Relaxed structures: Cm ScAl3N4(010) [wurtzite (11-20)] on P63/mmc MoS2(0001)

2 cells of ScAl3N4(010) on 13 of MoS2(0001), with [001] along [7-5-20]; the film is strained by +2.4% and −2.0% in the plane and +0.1% along its normal. The learned potential PET-MAD placed the film on the substrate, for up to three pairs of terminations. DFT then relaxed up to 6 Å on each side of the interface, with the rest of the substrate held and the rest of the film rigid, and the same atoms of each slab alone.

The interface (72 Al, 52 Mo, 96 N, 104 S and 24 Sc atoms), relaxed in r2SCAN+rVV10:
348
Lattice="-3.1748 10.9977 0 -7.9369 -8.2483 0 0 0 56" pbc="T T F"
S -7.938 -4.581 6.941
S -4.763 -4.581 6.941
S -9.526 -1.832 6.941
S -6.351 -1.832 6.941
S -3.176 -1.832 6.941
S -7.938 0.918 6.941
S -4.763 0.918 6.941
S -1.589 0.918 6.941
S -9.526 3.667 6.941
S -6.351 3.667 6.941
S -3.176 3.667 6.941
S -4.763 6.417 6.941
S -3.176 9.166 6.941
Mo -7.939 -6.415 8.497
Mo -6.352 -3.666 8.497
Mo -7.939 -0.916 8.497
Mo -4.764 -0.916 8.497
Mo -1.59 -0.916 8.497
Mo -9.527 1.833 8.497
Mo -6.352 1.833 8.497
Mo -3.177 1.833 8.497
Mo -7.939 4.583 8.497
Mo -4.764 4.583 8.497
Mo -1.59 4.583 8.497
Mo -6.352 7.332 8.497
Mo -3.177 7.332 8.497
S -7.939 -4.581 10.052
S -4.764 -4.58 10.052
S -9.526 -1.831 10.052
S -6.352 -1.831 10.052
S -3.177 -1.831 10.052
S -7.939 0.918 10.052
S -4.764 0.918 10.052
S -1.589 0.918 10.052
S -9.526 3.668 10.052
S -6.352 3.668 10.052
S -3.177 3.668 10.052
S -4.764 6.417 10.052
S -3.177 9.167 10.052
S -7.937 -6.415 13.102
S -6.349 -3.666 13.102
S -7.937 -0.917 13.102
S -4.762 -0.917 13.102
S -1.587 -0.917 13.102
S -9.524 1.833 13.102
S -6.349 1.833 13.102
S -3.175 1.833 13.102
S -7.937 4.582 13.102
S -4.762 4.582 13.102
S -1.587 4.582 13.102
S -6.349 7.332 13.102
S -3.175 7.332 13.102
Mo -7.937 -4.582 14.658
Mo -4.762 -4.582 14.658
Mo -9.524 -1.833 14.658
Mo -6.35 -1.833 14.658
Mo -3.175 -1.833 14.658
Mo -7.937 0.916 14.658
Mo -4.762 0.916 14.658
Mo -1.587 0.916 14.658
Mo -9.524 3.666 14.658
Mo -6.35 3.666 14.658
Mo -3.175 3.666 14.658
Mo -4.762 6.415 14.658
Mo -3.175 9.165 14.658
S -7.937 -6.415 16.213
S -6.349 -3.666 16.213
S -7.937 -0.917 16.213
S -4.762 -0.917 16.213
S -1.587 -0.917 16.213
S -9.524 1.833 16.213
S -6.349 1.833 16.213
S -3.175 1.833 16.213
S -7.937 4.582 16.213
S -4.762 4.582 16.213
S -1.587 4.582 16.213
S -6.349 7.332 16.213
S -3.175 7.332 16.213
S -7.937 -4.582 19.303
S -4.762 -4.582 19.303
S -9.524 -1.833 19.303
S -6.35 -1.833 19.303
S -3.175 -1.833 19.303
S -7.937 0.916 19.303
S -4.762 0.916 19.303
S -1.587 0.916 19.303
S -9.524 3.666 19.303
S -6.35 3.666 19.303
S -3.175 3.666 19.303
S -4.762 6.415 19.303
S -3.175 9.165 19.303
Mo -7.937 -6.415 20.859
Mo -6.349 -3.666 20.859
Mo -7.937 -0.917 20.859
Mo -4.762 -0.917 20.859
Mo -1.587 -0.917 20.859
Mo -9.524 1.833 20.859
Mo -6.349 1.833 20.859
Mo -3.175 1.833 20.859
Mo -7.937 4.582 20.859
Mo -4.762 4.582 20.859
Mo -1.587 4.582 20.859
Mo -6.349 7.332 20.859
Mo -3.175 7.332 20.859
S -7.937 -4.582 22.415
S -4.762 -4.582 22.415
S -9.524 -1.833 22.415
S -6.35 -1.833 22.415
S -3.175 -1.833 22.415
S -7.937 0.916 22.415
S -4.762 0.916 22.415
S -1.587 0.916 22.415
S -9.524 3.666 22.415
S -6.35 3.666 22.415
S -3.175 3.666 22.415
S -4.762 6.415 22.415
S -3.175 9.165 22.415
S -6.333 -3.675 25.433
S -4.743 -0.91 25.433
S -3.157 1.843 25.441
S -1.579 4.591 25.445
S -7.918 -6.439 25.458
S -7.94 -0.906 25.454
S -1.565 -0.936 25.456
S -9.52 1.829 25.495
S -6.351 1.846 25.479
S -7.924 4.564 25.485
S -4.755 4.59 25.495
S -6.318 7.31 25.471
S -3.17 7.33 25.501
Mo -7.927 -4.587 26.985
Mo -4.758 -4.578 27.004
Mo -9.506 -1.842 27.028
Mo -6.338 -1.837 26.981
Mo -3.167 -1.838 26.995
Mo -7.927 0.91 27.035
Mo -4.74 0.926 26.993
Mo -1.587 0.905 27.002
Mo -9.521 3.661 27.048
Mo -3.147 3.666 27.013
Mo -6.331 3.664 27.052
Mo -4.745 6.408 27.066
Mo -3.168 9.164 27.051
S -4.758 -0.909 28.529
S -7.963 -6.409 28.566
S -6.353 -3.659 28.558
S -7.899 -0.939 28.552
S -1.611 -0.921 28.561
S -9.511 1.83 28.618
S -6.323 1.809 28.599
S -3.153 1.836 28.561
S -7.928 4.604 28.575
S -4.724 4.56 28.612
S -1.55 4.564 28.561
S -6.358 7.336 28.585
S -3.143 7.331 28.623
Sc -5.485 0.306 31.096
Sc -7.088 5.832 31.102
N -0.767 -0.264 31.224
N -2.434 5.216 31.201
N -6.659 -6.165 31.523
N -5.426 -1.665 31.526
N -8.34 -0.688 31.546
N -3.61 0.744 31.527
N -6.944 3.847 31.526
N -5.213 6.282 31.53
Al -8.355 -6.786 31.573
Al -2.49 -0.641 31.642
Al -4.164 4.832 31.587
Al -2.105 6.946 31.575
Al -7.154 -2.048 31.765
Al -8.678 3.451 31.753
N -4.699 -4.331 32.815
N -6.289 1.149 32.801
Sc -1.535 4.307 32.795
Sc -3.073 9.808 32.814
Al -4.55 -2.485 32.938
N -1.38 2.248 32.947
Al -6.12 2.995 32.948
Al -6.443 -4.969 32.954
N -7.475 -3.361 33.017
N -2.668 -1.963 32.974
Al -8.038 0.518 32.953
Al -3.248 1.831 32.967
N -9.028 2.152 33.016
N -4.245 3.523 32.967
Al -4.852 7.338 32.982
N -2.995 7.751 32.977
Sc -5.451 0.2 34.427
Sc -7.039 5.7 34.43
N -0.687 -0.275 34.475
N -2.281 5.223 34.474
N -6.599 -6.116 34.565
Al -7.159 -2.32 34.621
N -5.31 -1.877 34.584
Al -2.471 -0.865 34.582
N -8.191 -0.619 34.569
N -3.455 0.79 34.575
Al -0.548 1.583 34.553
Al -8.735 3.184 34.623
N -6.886 3.619 34.585
Al -4.064 4.633 34.574
N -5.05 6.286 34.583
Al -2.142 7.079 34.558
N -4.638 -4.418 36.105
Al -4.507 -2.559 36.143
N -2.624 -2.003 36.142
N -6.223 1.081 36.103
Al -3.179 1.803 36.149
N -1.324 2.244 36.142
Al -6.09 2.939 36.145
N -4.209 3.495 36.141
Sc -1.473 4.317 36.107
N -2.913 7.743 36.147
Sc -3.056 9.816 36.11
Al -6.415 -5.025 36.157
N -7.409 -3.367 36.173
Al -8 0.473 36.157
N -8.993 2.132 36.172
Al -4.767 7.301 36.152
N -6.604 -6.144 37.738
Al -7.13 -2.321 37.737
N -5.272 -1.876 37.739
Al -2.457 -0.914 37.738
N -8.192 -0.645 37.738
N -0.695 -0.295 37.739
Sc -5.404 0.197 37.739
N -3.407 0.778 37.738
Al -0.555 1.562 37.739
Al -8.717 3.178 37.737
N -6.859 3.623 37.739
Al -4.044 4.585 37.738
N -2.282 5.204 37.739
Sc -6.992 5.696 37.739
N -4.995 6.277 37.738
Al -2.143 7.061 37.739
Al -6.425 -5.038 39.339
N -4.663 -4.419 39.34
N -7.376 -3.346 39.339
Al -4.524 -2.562 39.34
N -2.636 -2.019 39.339
Al -8.013 0.461 39.339
N -6.25 1.08 39.34
Al -3.162 1.804 39.339
N -8.963 2.153 39.339
N -1.303 2.248 39.34
Al -6.111 2.936 39.34
N -4.223 3.479 39.339
Sc -1.436 4.321 39.34
Al -4.749 7.302 39.339
N -2.891 7.747 39.34
Sc -3.023 9.82 39.34
N -6.604 -6.144 40.941
Al -7.13 -2.321 40.941
N -5.272 -1.876 40.942
Al -2.457 -0.914 40.941
N -8.192 -0.645 40.941
N -0.695 -0.295 40.942
Sc -5.404 0.197 40.942
N -3.407 0.778 40.941
Al -0.555 1.562 40.942
Al -8.717 3.178 40.941
N -6.859 3.623 40.942
Al -4.044 4.585 40.941
N -2.282 5.204 40.942
Sc -6.992 5.696 40.942
N -4.995 6.277 40.941
Al -2.143 7.061 40.942
Al -6.425 -5.038 42.542
N -4.663 -4.419 42.543
N -7.376 -3.346 42.542
Al -4.524 -2.562 42.544
N -2.636 -2.019 42.542
Al -8.013 0.461 42.542
N -6.25 1.08 42.543
Al -3.162 1.804 42.542
N -8.963 2.153 42.542
N -1.303 2.248 42.543
Al -6.111 2.936 42.544
N -4.223 3.479 42.542
Sc -1.436 4.321 42.543
Al -4.749 7.302 42.542
N -2.891 7.747 42.543
Sc -3.023 9.82 42.543
N -6.604 -6.144 44.144
Al -7.13 -2.321 44.144
N -5.272 -1.876 44.145
Al -2.457 -0.914 44.144
N -8.192 -0.645 44.144
N -0.695 -0.295 44.145
Sc -5.404 0.197 44.145
N -3.407 0.778 44.144
Al -0.555 1.562 44.145
Al -8.717 3.178 44.144
N -6.859 3.623 44.145
Al -4.044 4.585 44.144
N -2.282 5.204 44.145
Sc -6.992 5.696 44.145
N -4.995 6.277 44.144
Al -2.143 7.061 44.145
Al -6.43 -5.013 45.701
N -7.401 -3.339 45.71
Al -4.524 -2.564 45.728
N -2.635 -2.005 45.73
Al -8.018 0.486 45.701
Al -3.173 1.811 45.688
N -8.988 2.159 45.71
N -1.319 2.255 45.727
Al -6.111 2.935 45.728
N -4.223 3.494 45.73
Al -4.761 7.31 45.688
N -2.906 7.754 45.727
N -4.646 -4.424 45.792
N -6.233 1.075 45.792
Sc -1.459 4.337 45.797
Sc -3.046 9.836 45.797
N -6.613 -6.102 47.324
Al -7.21 -2.306 47.336
N -5.337 -1.901 47.334
Al -2.463 -0.874 47.333
N -8.201 -0.603 47.324
N -3.462 0.76 47.284
Al -8.797 3.192 47.336
N -6.924 3.598 47.334
Al -4.051 4.625 47.333
N -5.05 6.259 47.284
N -0.703 -0.249 47.449
Al -0.56 1.618 47.364
N -2.29 5.25 47.449
Al -2.147 7.117 47.364
Sc -5.462 0.168 47.473
Sc -7.05 5.667 47.473
Al -3.134 2.047 48.557
Al -4.721 7.546 48.557
Al -6.457 -4.765 48.666
Al -4.381 -2.709 48.69
Al -8.044 0.734 48.666
Al -5.968 2.79 48.69
N -7.576 -3.373 48.792
N -2.689 -2.055 48.79
N -9.164 2.126 48.792
N -1.395 2.393 48.836
N -4.276 3.444 48.79
N -2.983 7.892 48.836
N -4.735 -4.421 49.066
N -6.322 1.078 49.066
Sc -1.517 4.384 49.139
Sc -3.104 9.883 49.139

The strained slab of Cm ScAl3N4(010) [wurtzite (11-20)] alone (72 Al, 96 N and 24 Sc atoms), relaxed in r2SCAN+rVV10:
192
Lattice="-3.1748 10.9977 0 -7.9369 -8.2483 0 0 0 32" pbc="T T F"
Sc -5.488 0.288 6.993
Sc -7.075 5.787 6.993
N -0.783 -0.288 7.057
N -2.371 5.211 7.057
N -5.382 -1.698 7.34
N -6.969 3.801 7.34
N -6.68 -6.175 7.363
N -8.268 -0.676 7.363
N -3.617 0.752 7.37
Al -0.433 1.427 7.444
N -5.204 6.251 7.37
Al -2.021 6.926 7.444
Al -2.499 -0.642 7.479
Al -4.087 4.857 7.479
Al -7.116 -2.061 7.607
Al -8.704 3.438 7.607
N -4.688 -4.359 8.678
N -6.276 1.14 8.678
Sc -1.503 4.291 8.652
Sc -3.09 9.79 8.652
Al -6.441 -4.99 8.808
Al -4.532 -2.502 8.786
N -2.653 -1.976 8.824
Al -8.028 0.508 8.808
Al -3.248 1.823 8.82
N -1.38 2.231 8.816
Al -6.12 2.996 8.786
N -4.241 3.523 8.824
Al -4.835 7.322 8.82
N -2.967 7.73 8.816
N -7.448 -3.363 8.87
N -9.035 2.135 8.87
N -0.681 -0.287 10.331
Sc -5.439 0.196 10.301
N -2.269 5.211 10.331
Sc -7.027 5.694 10.301
N -6.599 -6.127 10.423
N -5.297 -1.885 10.431
Al -2.465 -0.876 10.433
N -8.186 -0.628 10.423
N -3.448 0.782 10.434
Al -0.549 1.57 10.415
N -6.885 3.614 10.431
Al -4.053 4.623 10.433
N -5.035 6.281 10.434
Al -2.137 7.069 10.415
Al -7.148 -2.326 10.474
Al -8.736 3.173 10.474
Al -6.412 -5.032 12.012
N -4.636 -4.421 11.966
N -7.4 -3.371 12.029
Al -4.502 -2.563 11.998
N -2.619 -2.01 11.999
Al -7.999 0.466 12.012
N -6.224 1.077 11.966
Al -3.173 1.798 12.007
N -8.988 2.128 12.029
N -1.319 2.239 12.002
Al -6.09 2.935 11.998
N -4.207 3.489 11.999
Sc -1.464 4.312 11.966
Al -4.761 7.297 12.007
N -2.907 7.738 12.002
Sc -3.051 9.811 11.966
N -6.601 -6.148 13.595
Al -7.126 -2.325 13.595
N -5.268 -1.88 13.596
Al -2.453 -0.918 13.595
N -8.188 -0.649 13.595
N -0.691 -0.299 13.596
Sc -5.401 0.193 13.596
N -3.404 0.774 13.595
Al -0.551 1.558 13.596
Al -8.713 3.174 13.595
N -6.855 3.619 13.596
Al -4.04 4.581 13.595
N -2.278 5.2 13.596
Sc -6.988 5.691 13.596
N -4.991 6.273 13.595
Al -2.139 7.056 13.596
Al -6.421 -5.042 15.196
N -4.659 -4.423 15.197
N -7.372 -3.35 15.197
Al -4.52 -2.567 15.198
N -2.632 -2.023 15.196
Al -8.009 0.456 15.196
N -6.247 1.076 15.197
Al -3.158 1.799 15.196
N -8.959 2.149 15.197
N -1.3 2.244 15.197
Al -6.107 2.932 15.198
N -4.219 3.475 15.196
Sc -1.432 4.317 15.197
Al -4.745 7.298 15.196
N -2.887 7.743 15.197
Sc -3.019 9.816 15.197
N -6.601 -6.148 16.798
Al -7.126 -2.325 16.798
N -5.268 -1.88 16.799
Al -2.453 -0.918 16.798
N -8.188 -0.649 16.798
N -0.691 -0.299 16.799
Sc -5.401 0.193 16.799
N -3.404 0.774 16.798
Al -0.551 1.558 16.799
Al -8.713 3.174 16.798
N -6.855 3.619 16.799
Al -4.04 4.581 16.798
N -2.278 5.2 16.799
Sc -6.988 5.691 16.799
N -4.991 6.273 16.798
Al -2.139 7.056 16.799
Al -6.421 -5.042 18.399
N -4.659 -4.423 18.4
N -7.372 -3.35 18.4
Al -4.52 -2.567 18.401
N -2.632 -2.023 18.399
Al -8.009 0.456 18.399
N -6.247 1.076 18.4
Al -3.158 1.799 18.399
N -8.959 2.149 18.4
N -1.3 2.244 18.401
Al -6.107 2.932 18.401
N -4.219 3.475 18.399
Sc -1.432 4.317 18.4
Al -4.745 7.298 18.399
N -2.887 7.743 18.401
Sc -3.019 9.816 18.4
N -6.601 -6.148 20.001
Al -7.126 -2.325 20.001
N -5.268 -1.88 20.002
Al -2.453 -0.918 20.001
N -8.188 -0.649 20.001
N -0.691 -0.299 20.002
Sc -5.401 0.193 20.002
N -3.404 0.774 20.001
Al -0.551 1.558 20.002
Al -8.713 3.174 20.001
N -6.855 3.619 20.002
Al -4.04 4.581 20.001
N -2.278 5.2 20.002
Sc -6.988 5.691 20.002
N -4.991 6.273 20.001
Al -2.139 7.056 20.002
Al -3.169 1.807 21.545
Al -4.757 7.306 21.545
Al -6.426 -5.017 21.558
N -4.642 -4.428 21.649
N -7.397 -3.344 21.567
Al -4.52 -2.568 21.585
N -2.632 -2.009 21.588
Al -8.014 0.482 21.558
N -6.23 1.071 21.649
N -8.984 2.155 21.567
N -1.315 2.251 21.584
Al -6.108 2.93 21.585
N -4.219 3.49 21.588
N -2.903 7.75 21.584
Sc -1.455 4.333 21.654
Sc -3.042 9.832 21.654
N -3.459 0.756 23.141
N -5.046 6.255 23.141
N -6.609 -6.106 23.181
Al -7.206 -2.311 23.193
N -5.333 -1.905 23.191
Al -2.459 -0.878 23.19
N -8.197 -0.607 23.181
Al -0.556 1.614 23.221
Al -8.793 3.188 23.193
N -6.92 3.594 23.191
Al -4.047 4.621 23.19
Al -2.143 7.113 23.221
N -0.699 -0.253 23.306
Sc -5.458 0.164 23.331
N -2.286 5.246 23.306
Sc -7.046 5.663 23.331
Al -3.13 2.043 24.414
Al -4.717 7.542 24.414
Al -6.453 -4.769 24.523
Al -4.377 -2.713 24.547
Al -8.04 0.73 24.523
Al -5.965 2.786 24.547
N -7.573 -3.377 24.649
N -2.685 -2.059 24.647
N -9.16 2.122 24.649
N -4.273 3.44 24.647
N -1.391 2.389 24.693
N -2.979 7.887 24.693
N -4.731 -4.425 24.923
N -6.318 1.074 24.923
Sc -1.513 4.38 24.997
Sc -3.1 9.879 24.997
